Relaxed point defects in RaTm2Se4 (Pnma)

Each is one defect in a periodic cell, named by the atoms that it adds and removes. Nearby atoms may have rearranged, and its site needn't be the most stable one. Unless it was free, the lattice is the bulk crystal's, which may come from another functional.

Se in place of one Ra atom (Ra11Se49Tm24, charge -2), loosely relaxed in r2SCAN:
84
Lattice="0 -12.4921 0 -12.8793 0 0 0 0 -15.0858" pbc="T T T"
Se -4.908 -3.086 -14.783
Se -4.906 -11.414 -14.732
Se -4.903 -7.209 -14.69
Se -1.018 -11.428 -13.992
Se -1.023 -7.258 -13.923
Se -1.003 -3.132 -13.923
Tm -7.466 -11.405 -13.619
Tm -7.449 -3.117 -13.636
Tm -7.457 -7.245 -13.532
Tm -12.046 -1.013 -13.453
Tm -12.056 -9.36 -13.442
Tm -12.037 -5.196 -13.424
Se -10.206 -3.101 -12.76
Se -10.214 -11.438 -12.742
Se -10.217 -7.274 -12.712
Ra -3.285 -1.021 -12.737
Ra -3.308 -9.348 -12.635
Ra -3.325 -5.167 -12.609
Se -6.775 -1.024 -11.895
Se -6.749 -9.358 -11.812
Se -6.749 -5.143 -11.8
Se -0.285 -9.381 -10.816
Se -0.283 -5.209 -10.801
Se -0.283 -1.033 -10.829
Se -3.756 -11.424 -9.961
Ra -9.753 -9.374 -9.994
Ra -9.761 -5.185 -10.019
Se -3.757 -3.098 -9.97
Ra -9.76 -1.034 -10.004
Se -3.769 -7.27 -9.904
Tm -5.593 -0.95 -9.429
Tm -5.609 -9.347 -9.166
Tm -5.574 -5.183 -9.149
Tm -1.01 -11.466 -8.991
Tm -0.994 -7.318 -9.025
Tm -0.994 -3.108 -9.039
Se -7.479 -7.252 -8.717
Se -7.419 -3.089 -8.675
Se -7.425 -11.459 -8.636
Se -11.29 -11.464 -7.894
Se -11.298 -7.276 -7.885
Se -11.287 -3.144 -7.872
Se -1.519 -9.383 -7.229
Se -1.581 -5.213 -7.19
Se -1.503 -1.07 -7.238
Se -5.403 -1.457 -6.741
Se -5.366 -9.303 -6.456
Se -5.364 -5.269 -6.383
Tm -11.859 -9.397 -6.034
Tm -11.914 -5.223 -6.037
Tm -11.863 -1.03 -6.03
Tm -7.238 -7.372 -5.937
Tm -7.341 -3.295 -5.875
Tm -6.918 -11.549 -5.799
Se -9.057 -9.419 -5.269
Se -9.142 -5.282 -5.207
Se -9.017 -1.067 -5.237
Se -4.402 -0.013 -5.173
Ra -3.076 -7.502 -5.012
Ra -3.039 -3.001 -4.974
Se -12.531 -11.458 -4.284
Se -12.561 -7.309 -4.262
Se -12.537 -3.127 -4.258
Se -6.129 -7.254 -3.253
Se -6.151 -3.111 -3.297
Se -6.419 -11.218 -3.031
Ra -9.62 -11.425 -2.509
Ra -9.532 -7.317 -2.512
Ra -9.551 -3.101 -2.486
Se -2.638 -5.205 -2.308
Se -2.67 -9.32 -2.153
Se -2.634 -1.095 -2.069
Tm -0.878 -11.444 -1.74
Tm -0.815 -7.293 -1.61
Tm -0.796 -3.126 -1.601
Tm -5.43 -0.929 -1.644
Tm -5.415 -5.169 -1.522
Tm -5.441 -9.28 -1.439
Se -11.838 -9.357 -1.124
Se -11.799 -5.216 -1.111
Se -11.827 -1.039 -1.129
Se -7.998 -5.199 -0.358
Se -7.992 -1.022 -0.373
Se -8.041 -9.289 -0.266

Se in place of one Ra atom (Ra11Se49Tm24, charge -4), loosely relaxed in r2SCAN:
84
Lattice="0 -12.4921 0 -12.8793 0 0 0 0 -15.0858" pbc="T T T"
Se -4.969 -11.461 -14.738
Se -4.969 -7.252 -14.73
Se -4.97 -3.174 -14.725
Se -1.042 -11.453 -14.064
Se -0.975 -7.216 -13.873
Se -0.982 -3.194 -13.877
Tm -7.501 -11.455 -13.6
Tm -7.481 -7.271 -13.609
Tm -7.486 -3.154 -13.6
Tm -12.095 -9.398 -13.53
Tm -12.095 -1.011 -13.533
Tm -12.014 -5.205 -13.409
Se -10.247 -11.453 -12.783
Ra -3.299 -9.362 -12.76
Se -10.216 -7.309 -12.761
Se -10.219 -3.107 -12.751
Ra -3.298 -1.056 -12.751
Ra -3.348 -5.213 -12.63
Se -6.772 -9.369 -11.865
Se -6.771 -1.05 -11.863
Se -6.776 -5.212 -11.822
Se -0.309 -9.353 -10.869
Se -0.309 -1.061 -10.871
Se -0.288 -5.205 -10.799
Ra -9.788 -9.36 -10.065
Ra -9.789 -1.053 -10.064
Se -3.791 -11.454 -10.013
Se -3.788 -7.296 -9.95
Ra -9.777 -5.21 -10.039
Se -3.79 -3.124 -9.953
Tm -5.619 -9.387 -9.234
Tm -5.593 -5.209 -9.154
Tm -5.619 -1.028 -9.236
Tm -1.024 -11.453 -9.088
Tm -1.023 -7.274 -9.016
Tm -1.026 -3.139 -9.018
Se -7.499 -11.454 -8.732
Se -7.484 -7.278 -8.748
Se -7.483 -3.141 -8.75
Se -11.293 -11.451 -7.983
Se -11.302 -7.265 -7.917
Se -11.305 -3.153 -7.918
Se -1.497 -9.392 -7.306
Se -1.496 -1.021 -7.306
Se -1.607 -5.207 -7.172
Se -5.423 -9.38 -6.518
Se -5.424 -1.038 -6.521
Se -5.3 -5.209 -6.409
Tm -11.846 -9.396 -6.093
Tm -11.938 -5.208 -6.055
Tm -11.843 -1.02 -6.097
Tm -7.169 -7.276 -5.98
Tm -7.169 -3.144 -5.981
Tm -7.172 -11.455 -5.9
Se -9.067 -9.341 -5.318
Se -9.086 -5.208 -5.267
Se -9.069 -1.079 -5.325
Ra -3.026 -7.994 -4.791
Ra -3.03 -2.374 -4.785
Se -12.334 -11.458 -4.355
Se -12.539 -7.317 -4.279
Se -12.545 -3.098 -4.286
Se -3.03 -11.402 -4.067
Se -6.108 -7.326 -3.292
Se -6.111 -3.109 -3.29
Se -6.481 -11.478 -3.192
Ra -9.519 -7.329 -2.564
Ra -9.524 -3.084 -2.568
Ra -9.66 -11.457 -2.478
Se -2.61 -5.203 -2.348
Tm -1.237 -11.438 -2.104
Tm -5.433 -9.455 -1.576
Se -2.678 -9.051 -1.563
Tm -0.738 -7.214 -1.561
Tm -0.745 -3.192 -1.562
Se -2.686 -1.339 -1.587
Tm -5.367 -5.217 -1.548
Tm -5.461 -0.998 -1.546
Se -11.863 -9.356 -1.196
Se -11.865 -1.058 -1.195
Se -11.7 -5.203 -1.087
Se -7.996 -5.209 -0.418
Se -8.009 -9.359 -0.349
Se -8.028 -1.069 -0.335

Se in place of one Ra atom (Ra11Se49Tm24, charge -1, atomic moments summing to 0.7 μB), loosely relaxed in r2SCAN:
84
Lattice="0 -12.4921 0 -12.8793 0 0 0 0 -15.0858" pbc="T T T"
Se -4.894 -11.433 -14.727
Se -4.886 -7.245 -14.713
Se -4.897 -3.142 -14.737
Se -1.019 -11.435 -13.99
Se -1.024 -7.269 -13.932
Se -1.006 -3.137 -13.918
Tm -7.464 -11.419 -13.613
Tm -7.453 -7.263 -13.562
Tm -7.464 -3.14 -13.613
Tm -12.056 -9.367 -13.451
Tm -12.049 -1.017 -13.451
Tm -12.042 -5.203 -13.426
Se -10.208 -3.108 -12.756
Se -10.21 -11.442 -12.747
Se -10.206 -7.281 -12.742
Ra -3.268 -1.03 -12.7
Ra -3.301 -9.356 -12.625
Ra -3.313 -5.19 -12.588
Se -6.771 -1.037 -11.882
Se -6.754 -9.355 -11.833
Se -6.754 -5.17 -11.801
Se -0.295 -9.372 -10.817
Se -0.286 -5.2 -10.792
Se -0.293 -1.029 -10.818
Ra -9.78 -9.354 -10.013
Ra -9.772 -5.171 -10.014
Ra -9.783 -1.033 -10.005
Se -3.77 -11.415 -9.944
Se -3.773 -7.257 -9.891
Se -3.769 -3.087 -9.937
Tm -5.597 -0.949 -9.422
Tm -5.617 -9.313 -9.199
Tm -5.583 -5.173 -9.143
Tm -1.018 -11.451 -8.996
Tm -0.995 -7.307 -9.021
Tm -1.005 -3.099 -9.023
Se -7.448 -11.434 -8.699
Se -7.492 -7.231 -8.72
Se -7.402 -3.047 -8.619
Se -11.302 -11.457 -7.894
Se -11.303 -7.269 -7.876
Se -11.302 -3.13 -7.866
Se -1.535 -9.378 -7.225
Se -1.593 -5.203 -7.182
Se -1.547 -1.04 -7.21
Se -5.468 -1.349 -6.653
Se -5.392 -9.271 -6.483
Se -5.369 -5.235 -6.37
Tm -11.888 -9.393 -6.041
Tm -11.929 -5.212 -6.032
Tm -11.879 -1.023 -6.024
Tm -7.071 -11.428 -5.93
Tm -7.241 -7.328 -5.946
Tm -7.354 -3.291 -5.827
Se -9.049 -9.414 -5.268
Se -4.374 -12.338 -5.195
Se -9.148 -5.273 -5.195
Se -9.036 -1.049 -5.243
Ra -3.071 -7.479 -5.021
Ra -3.045 -2.992 -4.967
Se -12.513 -11.453 -4.275
Se -12.554 -7.307 -4.264
Se -12.544 -3.119 -4.251
Se -6.123 -7.292 -3.263
Se -6.128 -3.101 -3.278
Se -6.229 -11.414 -3.161
Ra -9.587 -11.456 -2.531
Ra -9.537 -7.317 -2.501
Ra -9.56 -3.11 -2.471
Se -2.635 -5.213 -2.314
Se -2.649 -9.344 -2.194
Se -2.632 -1.109 -2.076
Tm -0.859 -11.46 -1.734
Tm -0.805 -7.302 -1.617
Tm -0.791 -3.134 -1.595
Tm -5.374 -9.309 -1.469
Tm -5.403 -5.205 -1.53
Tm -5.393 -1.045 -1.491
Se -11.821 -9.375 -1.129
Se -11.798 -5.224 -1.111
Se -11.814 -1.041 -1.127
Se -7.983 -9.351 -0.351
Se -7.986 -5.209 -0.368
Se -7.99 -1.036 -0.357

Se in place of one Ra atom (Ra11Se49Tm24, charge -3, atomic moments summing to 0.6 μB), relaxed in r2SCAN:
84
Lattice="0 -12.4921 0 -12.8793 0 0 0 0 -15.0858" pbc="T T T"
Se -4.985 -11.453 -14.7
Se -4.974 -7.237 -14.7
Se -4.973 -3.176 -14.702
Se -1.062 -11.453 -14.068
Se -1.017 -7.238 -13.914
Se -1.017 -3.176 -13.913
Tm -7.511 -11.454 -13.566
Tm -7.501 -7.262 -13.582
Tm -7.5 -3.151 -13.582
Tm -12.109 -9.398 -13.528
Tm -12.108 -1.011 -13.528
Tm -12.044 -5.206 -13.434
Se -10.267 -11.452 -12.774
Se -10.243 -7.304 -12.768
Se -10.243 -3.111 -12.767
Ra -3.32 -9.368 -12.712
Ra -3.321 -1.05 -12.712
Ra -3.356 -5.209 -12.603
Se -6.791 -9.359 -11.838
Se -6.79 -5.206 -11.807
Se -6.79 -1.054 -11.837
Se -0.318 -9.356 -10.874
Se -0.318 -1.059 -10.875
Se -0.3 -5.208 -10.818
Ra -9.795 -9.36 -10.063
Ra -9.795 -1.055 -10.064
Se -3.803 -11.454 -9.983
Ra -9.781 -5.208 -10.049
Se -3.799 -7.292 -9.928
Se -3.8 -3.125 -9.93
Tm -5.627 -9.382 -9.207
Tm -5.626 -1.033 -9.206
Tm -1.032 -11.455 -9.084
Tm -5.604 -5.207 -9.141
Tm -1.028 -7.278 -9.036
Tm -1.028 -3.14 -9.038
Se -7.5 -11.454 -8.707
Se -7.49 -7.273 -8.716
Se -7.489 -3.142 -8.716
Se -11.299 -11.454 -7.98
Se -11.305 -7.256 -7.921
Se -11.306 -3.16 -7.921
Se -1.496 -9.373 -7.315
Se -1.495 -1.044 -7.317
Se -1.603 -5.208 -7.165
Se -5.4 -9.372 -6.485
Se -5.399 -1.042 -6.485
Se -5.312 -5.208 -6.386
Tm -11.846 -9.373 -6.118
Tm -11.845 -1.043 -6.118
Tm -7.185 -7.284 -5.952
Tm -11.925 -5.208 -6.05
Tm -7.185 -3.129 -5.952
Tm -7.135 -11.453 -5.904
Se -9.058 -9.36 -5.284
Se -9.091 -5.206 -5.259
Se -9.057 -1.052 -5.286
Ra -3.039 -7.807 -4.879
Ra -3.037 -2.607 -4.878
Se -12.323 -11.453 -4.368
Se -2.509 -11.462 -4.367
Se -12.552 -7.323 -4.288
Se -12.551 -3.093 -4.29
Se -6.133 -7.311 -3.265
Se -6.134 -3.105 -3.265
Se -6.173 -11.454 -3.22
Ra -9.546 -7.312 -2.55
Ra -9.546 -11.452 -2.518
Ra -9.546 -3.098 -2.55
Se -2.637 -5.208 -2.356
Tm -1.078 -11.458 -2.014
Se -2.725 -9.156 -1.73
Se -2.73 -1.263 -1.719
Tm -0.79 -7.256 -1.587
Tm -0.79 -3.162 -1.587
Tm -5.486 -9.38 -1.478
Tm -5.403 -5.207 -1.534
Tm -5.489 -1.034 -1.478
Se -11.874 -9.393 -1.211
Se -11.872 -1.023 -1.209
Se -11.767 -5.207 -1.115
Se -8.017 -5.207 -0.393
Se -8.055 -9.357 -0.324
Se -8.057 -1.057 -0.323

Se in place of one Tm atom (Ra12Se49Tm23, charge -1), relaxed in r2SCAN:
84
Lattice="0 -12.4921 0 -12.8793 0 0 0 0 -15.0858" pbc="T T T"
Se -4.77 -11.455 -14.89
Se -4.887 -7.284 -14.765
Se -4.89 -3.13 -14.768
Se -1.107 -11.452 -13.972
Se -1.083 -7.291 -13.942
Se -1.081 -3.117 -13.943
Tm -7.512 -7.279 -13.703
Tm -7.514 -3.131 -13.702
Tm -12.101 -5.204 -13.457
Tm -12.075 -9.426 -13.441
Tm -12.072 -0.981 -13.442
Se -6.291 -11.452 -12.856
Se -10.261 -7.281 -12.777
Se -10.261 -3.129 -12.774
Se -10.358 -11.45 -12.709
Ra -3.361 -9.382 -12.579
Ra -3.371 -5.206 -12.61
Ra -3.358 -1.034 -12.58
Se -6.784 -5.201 -11.86
Se -6.72 -9.142 -11.733
Se -6.712 -1.258 -11.736
Se -0.365 -9.355 -10.798
Se -0.332 -5.203 -10.81
Se -0.364 -1.054 -10.801
Ra -9.798 -9.393 -10.084
Ra -9.792 -5.204 -10.064
Ra -9.8 -1.016 -10.084
Se -3.78 -11.45 -9.8
Se -3.777 -7.27 -9.833
Se -3.778 -3.138 -9.836
Tm -5.651 -5.203 -9.226
Tm -5.59 -9.357 -9.117
Tm -5.589 -1.048 -9.116
Tm -1.008 -11.451 -9.043
Tm -1.015 -7.282 -9.046
Tm -1.015 -3.126 -9.045
Se -7.471 -11.451 -8.7
Se -7.5 -7.293 -8.698
Se -7.499 -3.109 -8.701
Se -11.323 -11.451 -7.888
Se -11.323 -7.295 -7.899
Se -11.323 -3.116 -7.899
Se -1.559 -9.368 -7.188
Se -1.563 -5.204 -7.191
Se -1.557 -1.041 -7.187
Se -5.398 -5.205 -6.458
Se -5.397 -9.366 -6.372
Se -5.397 -1.045 -6.374
Tm -11.882 -5.206 -6.054
Tm -11.87 -9.371 -6.03
Tm -11.869 -1.04 -6.03
Tm -7.286 -11.451 -5.906
Tm -7.266 -7.28 -5.932
Tm -7.264 -3.131 -5.934
Se -9.105 -5.206 -5.278
Se -9.099 -9.37 -5.226
Se -9.099 -1.039 -5.228
Ra -3.104 -7.279 -5.056
Ra -3.104 -3.131 -5.058
Ra -3.104 -11.452 -5.041
Se -12.558 -11.452 -4.274
Se -12.585 -7.284 -4.283
Se -12.586 -3.128 -4.284
Se -6.148 -11.451 -3.301
Se -6.118 -7.24 -3.329
Se -6.117 -3.179 -3.328
Ra -9.567 -7.282 -2.521
Ra -9.568 -3.128 -2.527
Ra -9.493 -11.452 -2.339
Se -2.689 -9.373 -2.324
Se -2.657 -5.205 -2.336
Se -2.688 -1.042 -2.326
Tm -0.833 -11.455 -1.643
Tm -5.539 -9.307 -1.556
Tm -0.84 -7.304 -1.617
Tm -0.837 -3.114 -1.617
Tm -5.539 -1.104 -1.56
Tm -5.417 -5.209 -1.522
Se -11.866 -9.368 -1.136
Se -11.863 -5.208 -1.136
Se -11.864 -1.045 -1.136
Se -8.005 -9.273 -0.419
Se -8.014 -5.202 -0.415
Se -8.004 -1.135 -0.418

Se in place of one Tm atom (Ra12Se49Tm23, charge -3), loosely relaxed in r2SCAN:
84
Lattice="0 -12.4921 0 -12.8793 0 0 0 0 -15.0858" pbc="T T T"
Se -4.855 -11.445 -14.664
Se -4.852 -7.297 -14.718
Se -4.855 -3.12 -14.723
Se -1.034 -11.442 -13.99
Se -1.043 -7.294 -13.95
Se -1.029 -3.107 -13.961
Tm -7.43 -11.452 -13.562
Tm -7.398 -3.119 -13.554
Tm -12.057 -9.37 -13.47
Tm -7.405 -7.323 -13.549
Tm -12.048 -1.021 -13.464
Tm -12.071 -5.199 -13.438
Se -10.217 -7.283 -12.774
Se -10.213 -3.123 -12.791
Se -10.219 -11.439 -12.746
Ra -3.336 -9.366 -12.573
Ra -3.329 -5.207 -12.598
Ra -3.32 -1.04 -12.59
Se -6.728 -9.373 -11.794
Se -6.723 -5.221 -11.81
Se -6.714 -1.06 -11.84
Se -0.317 -9.339 -10.841
Se -0.299 -5.183 -10.824
Se -0.299 -1.016 -10.829
Ra -9.753 -9.347 -10.016
Ra -9.748 -5.196 -10.038
Ra -9.734 -1.018 -9.964
Se -3.784 -11.439 -9.879
Se -3.771 -7.286 -9.891
Se -3.75 -3.14 -9.919
Tm -1.044 -11.415 -9.054
Tm -5.61 -9.362 -9.058
Tm -5.583 -5.214 -9.111
Tm -5.596 -1.05 -9.139
Tm -1.009 -7.27 -9.043
Tm -1.003 -3.088 -9.046
Se -7.452 -11.471 -8.839
Se -7.442 -3.178 -8.763
Se -7.488 -7.269 -8.692
Se -11.409 -11.324 -7.964
Se -11.332 -7.233 -7.912
Se -11.304 -3.118 -7.908
Se -1.57 -9.321 -7.209
Se -1.531 -5.18 -7.221
Se -1.48 -1.02 -7.21
Se -8.501 -0.219 -6.672
Se -5.137 -1.212 -6.503
Se -5.358 -9.238 -6.4
Se -5.447 -5.141 -6.372
Tm -11.742 -0.964 -6.109
Tm -11.838 -9.296 -6.016
Tm -11.81 -5.159 -6
Tm -7.308 -2.824 -5.971
Tm -7.27 -7.309 -5.898
Se -9.222 -9.151 -5.181
Se -9.074 -5.154 -5.209
Ra -3.273 -11.435 -5.129
Ra -3.14 -7.24 -5.082
Ra -3.078 -3.153 -5.05
Se -9.43 -1.448 -4.708
Se -12.566 -11.424 -4.321
Se -12.626 -7.221 -4.267
Se -12.627 -3.116 -4.279
Se -6.038 -11.449 -3.195
Se -6.117 -7.281 -3.225
Se -6.122 -3.108 -3.235
Ra -9.369 -11.385 -2.711
Ra -9.535 -7.265 -2.514
Se -2.631 -9.374 -2.327
Se -2.644 -5.203 -2.253
Se -2.625 -1.024 -2.309
Ra -9.524 -3.25 -2.245
Tm -0.759 -11.45 -1.701
Tm -0.79 -3.093 -1.67
Tm -0.821 -7.314 -1.645
Tm -5.41 -9.414 -1.505
Tm -5.409 -5.193 -1.51
Tm -5.415 -0.996 -1.517
Se -11.79 -9.37 -1.154
Se -11.86 -5.234 -1.11
Se -11.779 -1.016 -1.149
Se -7.983 -9.373 -0.327
Se -7.935 -5.25 -0.276
Se -7.976 -1.026 -0.319

Se in place of one Tm atom (Ra12Se49Tm23, charge -2, atomic moments summing to 0.7 μB), loosely relaxed in r2SCAN:
84
Lattice="0 -12.4921 0 -12.8793 0 0 0 0 -15.0858" pbc="T T T"
Se -4.852 -11.445 -14.671
Se -4.854 -7.289 -14.727
Se -4.859 -3.117 -14.738
Se -1.022 -11.443 -13.955
Se -1.028 -7.292 -13.933
Se -1.022 -3.105 -13.929
Tm -7.425 -11.446 -13.566
Tm -7.409 -7.311 -13.565
Tm -7.407 -3.122 -13.576
Tm -12.037 -9.37 -13.464
Tm -12.029 -1.021 -13.455
Tm -12.053 -5.199 -13.439
Se -10.208 -7.283 -12.755
Se -10.205 -3.121 -12.769
Se -10.205 -11.442 -12.729
Ra -3.325 -9.367 -12.587
Ra -3.331 -5.201 -12.618
Ra -3.314 -1.037 -12.601
Se -6.718 -9.362 -11.798
Se -6.728 -5.216 -11.818
Se -6.706 -1.069 -11.848
Se -0.286 -9.356 -10.811
Se -0.296 -5.192 -10.814
Se -0.283 -1.025 -10.807
Ra -9.764 -9.356 -9.996
Ra -9.763 -5.196 -10.028
Ra -9.734 -1.035 -9.978
Se -3.744 -11.443 -9.876
Se -3.743 -7.259 -9.907
Se -3.755 -3.14 -9.912
Tm -5.578 -1.063 -9.202
Tm -5.54 -9.305 -9.088
Tm -5.596 -5.222 -9.149
Tm -1.006 -3.111 -9.052
Se -7.375 -11.418 -8.951
Tm -1.001 -11.426 -9.038
Tm -0.995 -7.277 -9.033
Se -7.452 -3.179 -8.771
Se -7.482 -7.272 -8.697
Se -11.325 -7.25 -7.893
Se -11.331 -3.1 -7.877
Se -11.323 -11.447 -7.845
Se -1.542 -9.346 -7.204
Se -1.551 -5.183 -7.206
Se -1.607 -1.033 -7.213
Se -8.111 -0.029 -6.734
Se -5.304 -1.129 -6.479
Se -5.346 -9.247 -6.422
Se -5.445 -5.152 -6.391
Tm -11.832 -9.317 -5.985
Tm -11.84 -5.185 -6.013
Tm -7.337 -2.999 -5.984
Tm -11.966 -1.047 -6
Tm -7.265 -7.343 -5.899
Se -9.214 -9.17 -5.171
Se -9.09 -5.173 -5.221
Ra -3.276 -11.406 -5.088
Ra -3.134 -7.254 -5.068
Ra -3.138 -3.134 -5.029
Se -9.388 -1.334 -4.903
Se -12.62 -11.425 -4.287
Se -12.627 -7.23 -4.258
Se -12.646 -3.149 -4.254
Se -6.146 -3.105 -3.258
Se -6.051 -11.444 -3.197
Se -6.12 -7.279 -3.238
Ra -9.383 -11.401 -2.701
Ra -9.538 -7.266 -2.499
Se -2.637 -9.362 -2.307
Se -2.651 -5.194 -2.266
Ra -9.535 -3.193 -2.346
Se -2.639 -1.028 -2.308
Tm -0.782 -11.447 -1.659
Tm -0.815 -7.304 -1.628
Tm -0.813 -3.092 -1.62
Tm -5.419 -9.41 -1.504
Tm -5.426 -5.195 -1.51
Tm -5.429 -0.989 -1.514
Se -11.794 -9.374 -1.147
Se -11.85 -5.212 -1.114
Se -11.79 -1.016 -1.143
Se -7.991 -9.375 -0.327
Se -7.965 -5.226 -0.303
Se -7.992 -1.023 -0.325

Ra in place of one Se atom (Ra13Se47Tm24, charge +2, atomic moments summing to 0.9 μB), relaxed in r2SCAN:
84
Lattice="0 -12.4921 0 -12.8793 0 0 0 0 -15.0858" pbc="T T T"
Se -4.441 -11.456 -14.863
Se -4.907 -7.305 -14.727
Se -4.904 -3.11 -14.725
Ra -10.177 -11.463 -14.16
Se -1.269 -7.101 -14.013
Se -1.273 -3.315 -14.015
Se -0.863 -11.455 -13.817
Tm -6.745 -11.452 -13.637
Tm -7.453 -7.279 -13.574
Tm -7.451 -3.132 -13.573
Tm -12.09 -5.206 -13.452
Tm -12.448 -8.967 -13.344
Tm -12.451 -1.452 -13.346
Se -10.267 -7.341 -12.799
Se -10.268 -3.067 -12.796
Ra -3.338 -9.328 -12.489
Ra -3.486 -5.211 -12.492
Ra -3.337 -1.091 -12.489
Se -6.763 -9.389 -11.819
Se -6.829 -5.206 -11.799
Se -6.76 -1.022 -11.819
Se -0.349 -5.207 -10.812
Se -0.365 -9.353 -10.744
Se -0.363 -1.058 -10.745
Ra -9.815 -9.352 -9.974
Ra -9.824 -5.206 -10.035
Ra -9.815 -1.053 -9.97
Se -3.813 -11.455 -9.845
Se -3.817 -7.284 -9.798
Se -3.817 -3.13 -9.804
Tm -5.642 -9.367 -9.13
Tm -5.671 -5.206 -9.13
Tm -5.643 -1.05 -9.13
Tm -1.063 -11.452 -8.978
Tm -1.036 -7.253 -8.996
Tm -1.035 -3.16 -8.998
Se -7.505 -11.452 -8.7
Se -7.518 -7.294 -8.684
Se -7.521 -3.121 -8.683
Se -11.357 -11.451 -7.878
Se -11.34 -7.281 -7.866
Se -11.339 -3.131 -7.869
Se -1.572 -9.362 -7.166
Se -1.572 -1.051 -7.166
Se -1.553 -5.205 -7.145
Se -5.387 -9.362 -6.388
Se -5.403 -5.205 -6.387
Se -5.386 -1.05 -6.388
Tm -7.215 -11.452 -5.959
Tm -11.885 -9.37 -6.029
Tm -11.841 -5.205 -6.013
Tm -11.885 -1.042 -6.03
Tm -7.264 -7.279 -5.919
Tm -7.264 -3.132 -5.92
Se -9.088 -9.365 -5.273
Se -9.088 -1.046 -5.273
Se -9.086 -5.206 -5.173
Ra -3.11 -7.283 -5.057
Ra -3.108 -3.13 -5.058
Ra -3.084 -11.452 -5.048
Se -12.547 -11.452 -4.218
Se -12.534 -7.299 -4.25
Se -12.535 -3.113 -4.25
Se -6.082 -11.454 -3.274
Se -6.13 -7.291 -3.257
Se -6.13 -3.128 -3.256
Ra -9.492 -11.453 -2.752
Ra -9.519 -7.307 -2.463
Ra -9.518 -3.102 -2.464
Se -2.589 -9.36 -2.336
Se -2.653 -5.209 -2.331
Se -2.589 -1.056 -2.34
Tm -0.794 -7.244 -1.692
Tm -0.795 -3.177 -1.693
Tm -0.806 -11.455 -1.575
Tm -5.32 -9.332 -1.577
Tm -5.319 -1.085 -1.578
Tm -5.426 -5.208 -1.481
Se -11.799 -5.207 -1.126
Se -11.803 -9.353 -1.006
Se -11.803 -1.062 -1.01
Se -7.883 -9.501 -0.303
Se -8.004 -5.206 -0.333
Se -7.879 -0.917 -0.306

Ra in place of one Se atom (Ra13Se47Tm24, charge +4), loosely relaxed in r2SCAN:
84
Lattice="0 -12.4921 0 -12.8793 0 0 0 0 -15.0858" pbc="T T T"
Se -4.831 -11.452 -14.794
Se -4.824 -7.276 -14.789
Se -4.824 -3.135 -14.789
Se -1.042 -11.451 -13.955
Se -1.038 -7.305 -13.83
Se -1.036 -3.104 -13.83
Tm -7.382 -11.45 -13.654
Tm -7.367 -7.262 -13.628
Tm -7.368 -3.146 -13.629
Tm -12.053 -9.385 -13.527
Tm -12.052 -1.022 -13.529
Tm -12.056 -5.204 -13.425
Se -10.184 -11.452 -12.856
Se -10.188 -7.266 -12.898
Se -10.188 -3.145 -12.9
Ra -3.349 -9.359 -12.646
Ra -3.338 -5.206 -12.562
Ra -3.348 -1.053 -12.645
Se -6.697 -9.365 -11.859
Se -6.696 -1.043 -11.859
Se -6.724 -5.203 -11.812
Se -0.176 -9.483 -10.72
Se -0.237 -5.203 -10.748
Se -0.176 -0.926 -10.72
Ra -9.638 -9.201 -10.391
Ra -9.635 -1.213 -10.395
Ra -9.765 -5.205 -10.038
Se -3.971 -11.451 -9.943
Se -3.741 -7.335 -9.799
Se -3.742 -3.077 -9.797
Tm -1.412 -11.451 -9.214
Tm -5.687 -9.291 -9.195
Tm -5.582 -5.206 -9.185
Tm -5.685 -1.119 -9.196
Tm -0.957 -7.307 -9.047
Tm -0.958 -3.102 -9.046
Se -7.703 -11.452 -8.653
Se -7.505 -7.259 -8.692
Se -7.503 -3.152 -8.692
Se -11.266 -7.429 -7.802
Se -11.267 -2.977 -7.799
Ra -10.76 -11.46 -7.495
Se -1.319 -9.505 -7.176
Se -1.502 -5.204 -7.229
Se -1.316 -0.902 -7.174
Se -5.394 -9.376 -6.445
Se -5.41 -5.206 -6.421
Se -5.393 -1.033 -6.446
Tm -11.808 -5.205 -6.122
Tm -7.269 -7.261 -5.913
Tm -7.268 -3.149 -5.913
Tm -7.129 -11.451 -5.837
Tm -12.005 -8.95 -5.571
Tm -12.007 -1.461 -5.563
Se -9.192 -9.423 -5.278
Se -9.191 -0.988 -5.275
Se -9.098 -5.204 -5.209
Ra -3.149 -7.272 -5.069
Ra -3.149 -3.138 -5.07
Ra -3.096 -11.451 -5.039
Se -12.433 -11.45 -4.395
Se -12.672 -6.961 -4.107
Se -12.673 -3.455 -4.105
Se -6.126 -11.452 -3.276
Se -6.16 -7.306 -3.305
Se -6.158 -3.108 -3.305
Ra -9.513 -11.451 -2.411
Se -2.626 -9.373 -2.385
Ra -9.535 -7.252 -2.393
Ra -9.533 -3.157 -2.392
Se -2.627 -1.037 -2.387
Se -2.702 -5.206 -2.323
Tm -0.833 -11.452 -1.62
Tm -5.428 -5.206 -1.554
Tm -5.401 -9.354 -1.534
Tm -0.925 -7.263 -1.496
Tm -0.927 -3.148 -1.496
Tm -5.401 -1.057 -1.534
Se -11.872 -9.35 -1.205
Se -11.872 -1.061 -1.206
Se -11.891 -5.205 -1.069
Se -7.952 -9.357 -0.359
Se -7.96 -5.205 -0.351
Se -7.951 -1.052 -0.36
